Relaxed structures from a DFT study of CH2NCH2 adsorbed on Al/Co-terminated CoAl(110)

They can include metastable forms and reference structures, such as a clean host or a free molecule. Learned potentials proposed many of the starting structures, and made any amorphous part.

A slab (Al32C2Co32H4N), relaxed in rev-vdW-DF2 with the first 32 atoms held:
71
Lattice="9.8332 0 0 -3.2777 9.2708 0 0 0 22.5" pbc="T T F"
Al 0 0 6
Co 2.458 0 6
Al 4.917 0 6
Co 7.375 0 6
Co -0.819 2.318 6
Al 1.639 2.318 6
Co 4.097 2.318 6
Al 6.555 2.318 6
Al -1.639 4.635 6
Co 0.819 4.635 6
Al 3.278 4.635 6
Co 5.736 4.635 6
Co -2.458 6.953 6
Al 0 6.953 6
Co 2.458 6.953 6
Al 4.917 6.953 6
Co 0.819 1.159 8.007
Al 3.278 1.159 8.007
Co 5.736 1.159 8.007
Al 8.194 1.159 8.007
Al 0 3.477 8.007
Co 2.458 3.477 8.007
Al 4.917 3.477 8.007
Co 7.375 3.477 8.007
Co -0.819 5.794 8.007
Al 1.639 5.794 8.007
Co 4.097 5.794 8.007
Al 6.555 5.794 8.007
Al -1.639 8.112 8.007
Co 0.819 8.112 8.007
Al 3.278 8.112 8.007
Co 5.736 8.112 8.007
Al 0.009 -0.001 10.013
Co 7.368 0.004 9.986
Al 1.644 2.318 10.002
Co 4.122 2.322 10.024
Al 6.555 2.316 10.046
Co 8.999 2.336 10.015
Co 0.811 4.634 9.997
Al 3.267 4.64 10.02
Co 5.734 4.612 10.026
Al 8.189 4.633 10.046
Al 0.003 6.95 10.013
Co -2.448 6.952 9.981
Co 2.455 6.956 9.993
Al 4.918 6.958 9.988
Co -0.813 9.268 9.993
Al 1.636 9.261 10.022
Co 0.855 1.171 11.933
Co 2.439 3.449 11.931
Co -0.797 5.811 11.944
Co 4.115 5.849 11.915
Co 0.811 8.087 11.945
Co 5.736 8.088 11.922
Co 5.796 1.114 12.011
Al 6.564 5.825 12.035
Al 8.271 1.098 12.061
Al 3.304 1.157 12.098
Co 7.397 3.433 12.108
Al 0.011 3.472 12.143
Al 1.665 5.777 12.136
Al -1.644 8.123 12.135
Al 3.283 8.114 12.134
Al 4.82 3.582 12.219
N 6.056 3.046 13.654
C 5.888 1.64 13.933
C 7.18 3.721 14.094
H 7.028 4.766 14.386
H 6.725 1.233 14.525
H 4.943 1.47 14.469
H 7.855 3.166 14.756

A slab (Al32C2Co32H4N), relaxed in rev-vdW-DF2 with the first 32 atoms held:
71
Lattice="9.8332 0 0 -3.2777 9.2708 0 0 0 22.5" pbc="T T F"
Al 0 0 6
Co 2.458 0 6
Al 4.917 0 6
Co 7.375 0 6
Co -0.819 2.318 6
Al 1.639 2.318 6
Co 4.097 2.318 6
Al 6.555 2.318 6
Al -1.639 4.635 6
Co 0.819 4.635 6
Al 3.278 4.635 6
Co 5.736 4.635 6
Co -2.458 6.953 6
Al 0 6.953 6
Co 2.458 6.953 6
Al 4.917 6.953 6
Co 0.819 1.159 8.007
Al 3.278 1.159 8.007
Co 5.736 1.159 8.007
Al 8.194 1.159 8.007
Al 0 3.477 8.007
Co 2.458 3.477 8.007
Al 4.917 3.477 8.007
Co 7.375 3.477 8.007
Co -0.819 5.794 8.007
Al 1.639 5.794 8.007
Co 4.097 5.794 8.007
Al 6.555 5.794 8.007
Al -1.639 8.112 8.007
Co 0.819 8.112 8.007
Al 3.278 8.112 8.007
Co 5.736 8.112 8.007
Co 7.37 0.009 9.981
Al 9.829 0.008 10.013
Al 1.637 2.322 10.002
Co 4.098 2.309 9.998
Al 6.551 2.319 10.013
Co 9.009 2.322 9.993
Al 3.286 4.627 10.02
Co 5.739 4.633 9.993
Al 8.185 4.628 10.021
Co 0.815 4.66 10.024
Co -2.453 6.947 9.986
Co 2.436 6.943 10.026
Al -0.002 6.952 10.046
Al 4.92 6.956 9.989
Co -0.798 9.263 10.014
Al 1.637 9.264 10.047
Co 0.819 1.196 11.932
Co 5.744 1.185 11.945
Co 2.439 3.448 11.931
Co 7.354 3.459 11.944
Co 4.142 5.829 11.915
Co 5.712 8.104 11.922
Co -0.884 5.832 12.01
Al 3.301 8.13 12.038
Al 3.27 1.166 12.143
Al 8.206 1.157 12.135
Al -0.01 3.499 12.096
Al 4.891 3.495 12.136
Al 6.554 5.8 12.134
Co 0.768 8.116 12.109
Al -1.723 8.163 12.06
Al 1.771 5.737 12.219
N 0.843 6.713 13.655
C -0.42 6.072 13.933
C 1.09 8.001 14.096
H 2.122 8.216 14.394
H -0.254 5.122 14.461
H -1.087 6.715 14.532
H 0.333 8.442 14.756

A slab (Al32C2Co32H4N), relaxed in rev-vdW-DF2 with the first 32 atoms held:
71
Lattice="9.8332 0 0 -3.2777 9.2708 0 0 0 22.5" pbc="T T F"
Al 0 0 6
Co 2.458 0 6
Al 4.917 0 6
Co 7.375 0 6
Co -0.819 2.318 6
Al 1.639 2.318 6
Co 4.097 2.318 6
Al 6.555 2.318 6
Al -1.639 4.635 6
Co 0.819 4.635 6
Al 3.278 4.635 6
Co 5.736 4.635 6
Co -2.458 6.953 6
Al 0 6.953 6
Co 2.458 6.953 6
Al 4.917 6.953 6
Co 0.819 1.159 8.007
Al 3.278 1.159 8.007
Co 5.736 1.159 8.007
Al 8.194 1.159 8.007
Al 0 3.477 8.007
Co 2.458 3.477 8.007
Al 4.917 3.477 8.007
Co 7.375 3.477 8.007
Co -0.819 5.794 8.007
Al 1.639 5.794 8.007
Co 4.097 5.794 8.007
Al 6.555 5.794 8.007
Al -1.639 8.112 8.007
Co 0.819 8.112 8.007
Al 3.278 8.112 8.007
Co 5.736 8.112 8.007
Al 4.92 0.011 10.022
Co 7.369 0.003 9.993
Al 9.824 0.001 10.013
Al 1.637 2.313 9.989
Co 4.1 2.316 9.993
Al 6.553 2.322 10.013
Co 9.003 2.319 9.981
Al -1.633 4.639 10.046
Al 3.288 4.631 10.02
Co 5.744 4.638 9.997
Co 0.821 4.66 10.026
Co -2.444 6.936 10.015
Co 2.434 6.949 10.024
Al 0 6.955 10.046
Al 4.911 6.953 10.002
Co -0.812 9.268 9.986
Co 0.819 1.184 11.922
Co 5.745 1.185 11.944
Co 2.44 3.422 11.915
Co 7.352 3.46 11.945
Co 4.117 5.822 11.931
Co 5.7 8.1 11.933
Al -0.01 3.448 12.037
Co 0.761 8.159 12.01
Al 8.199 1.148 12.134
Al 3.272 1.158 12.134
Al 4.89 3.495 12.136
Co -0.841 5.842 12.108
Al 6.545 5.799 12.143
Al 3.252 8.114 12.097
Al -1.715 8.174 12.061
Al 1.735 5.689 12.219
N 0.504 6.234 13.655
C 0.684 7.639 13.933
C -0.627 5.57 14.096
H -0.485 4.525 14.392
H 1.633 7.801 14.464
H -0.147 8.051 14.53
H -1.296 6.135 14.755

A slab (Al32C2Co32H4N), relaxed in rev-vdW-DF2 with the first 32 atoms held:
71
Lattice="9.8332 0 0 -3.2777 9.2708 0 0 0 22.5" pbc="T T F"
Al 0 0 6
Co 2.458 0 6
Al 4.917 0 6
Co 7.375 0 6
Co -0.819 2.318 6
Al 1.639 2.318 6
Co 4.097 2.318 6
Al 6.555 2.318 6
Al -1.639 4.635 6
Co 0.819 4.635 6
Al 3.278 4.635 6
Co 5.736 4.635 6
Co -2.458 6.953 6
Al 0 6.953 6
Co 2.458 6.953 6
Al 4.917 6.953 6
Co 0.819 1.159 8.007
Al 3.278 1.159 8.007
Co 5.736 1.159 8.007
Al 8.194 1.159 8.007
Al 0 3.477 8.007
Co 2.458 3.477 8.007
Al 4.917 3.477 8.007
Co 7.375 3.477 8.007
Co -0.819 5.794 8.007
Al 1.639 5.794 8.007
Co 4.097 5.794 8.007
Al 6.555 5.794 8.007
Al -1.639 8.112 8.007
Co 0.819 8.112 8.007
Al 3.278 8.112 8.007
Co 5.736 8.112 8.007
Al 0.001 0.021 10.005
Co 2.458 -0.001 9.991
Co 7.373 0.001 9.991
Al 1.626 2.315 10
Co 4.084 2.303 9.989
Al 6.542 2.316 10.035
Co 8.98 2.348 10.026
Al -1.638 4.645 10.043
Co 0.819 4.636 10.004
Co 5.747 4.615 10.016
Co 2.487 6.931 10.021
Co -2.446 6.977 9.973
Al 0.015 6.956 10.003
Al 4.922 6.956 10.02
Al 1.631 9.244 9.993
Al 3.285 4.636 10.059
Co 5.711 1.057 11.889
Co 0.807 1.188 11.932
Co 2.39 3.418 11.937
Co -0.778 5.861 11.932
Co 0.829 8.087 11.941
Co 5.746 8.184 11.918
Co 4.193 5.844 12.029
Al 6.607 5.888 11.979
Al 8.189 1.171 12.103
Al 4.793 3.362 12.074
Al -0.043 3.501 12.148
Co 7.308 3.487 12.084
Al 1.68 5.772 12.147
Al -1.628 8.156 12.147
Al 3.254 1.111 12.152
Al 3.287 8.097 12.151
N 5.932 3.911 13.522
C 5.465 5.297 13.709
C 7.069 3.378 14.099
H 4.526 5.317 14.287
H 6.204 5.899 14.281
H 6.985 2.35 14.467
H 7.665 4.056 14.721

A slab (Al32C2Co32H4N), relaxed in rev-vdW-DF2 with the first 32 atoms held:
71
Lattice="9.8332 0 0 -3.2777 9.2708 0 0 0 22.5" pbc="T T F"
Al 0 0 6
Co 2.458 0 6
Al 4.917 0 6
Co 7.375 0 6
Co -0.819 2.318 6
Al 1.639 2.318 6
Co 4.097 2.318 6
Al 6.555 2.318 6
Al -1.639 4.635 6
Co 0.819 4.635 6
Al 3.278 4.635 6
Co 5.736 4.635 6
Co -2.458 6.953 6
Al 0 6.953 6
Co 2.458 6.953 6
Al 4.917 6.953 6
Co 0.819 1.159 8.007
Al 3.278 1.159 8.007
Co 5.736 1.159 8.007
Al 8.194 1.159 8.007
Al 0 3.477 8.007
Co 2.458 3.477 8.007
Al 4.917 3.477 8.007
Co 7.375 3.477 8.007
Co -0.819 5.794 8.007
Al 1.639 5.794 8.007
Co 4.097 5.794 8.007
Al 6.555 5.794 8.007
Al -1.639 8.112 8.007
Co 0.819 8.112 8.007
Al 3.278 8.112 8.007
Co 5.736 8.112 8.007
Co 7.372 0.005 9.993
Al 1.638 2.312 9.987
Co 4.108 2.315 10.021
Al 6.54 2.31 9.995
Co 9.001 2.321 10.001
Co 0.813 4.632 9.992
Al 3.266 4.64 10.009
Co -2.453 6.937 10.027
Al 0.004 6.954 10.001
Co 2.453 6.958 9.986
Al 4.924 6.958 9.987
Al -3.256 9.266 10.007
Co -0.802 9.268 9.997
Al 1.645 9.269 10.035
Co 5.75 4.637 10.072
Al 8.186 4.629 10.056
Co 0.879 1.179 11.928
Co 2.408 3.431 11.919
Co -0.759 5.823 11.929
Co 4.084 5.87 11.889
Co 0.818 8.076 11.945
Co 5.744 8.092 11.908
Co 5.831 1.145 12.015
Co 7.349 3.278 11.989
Al 3.324 1.141 12.132
Al 8.319 1.082 12.074
Al -0.016 3.469 12.115
Al 4.769 3.556 12.109
Al 1.668 5.766 12.139
Al -1.635 8.137 12.135
Al 3.281 8.122 12.117
Al 6.588 5.838 12.302
N 6.113 3.582 13.496
C 6.694 2.319 13.643
H 5.866 1.478 13.703
C 6.513 4.824 14.143
H 7.382 2.164 14.487
H 7.485 4.741 14.649
H 5.731 5.186 14.829
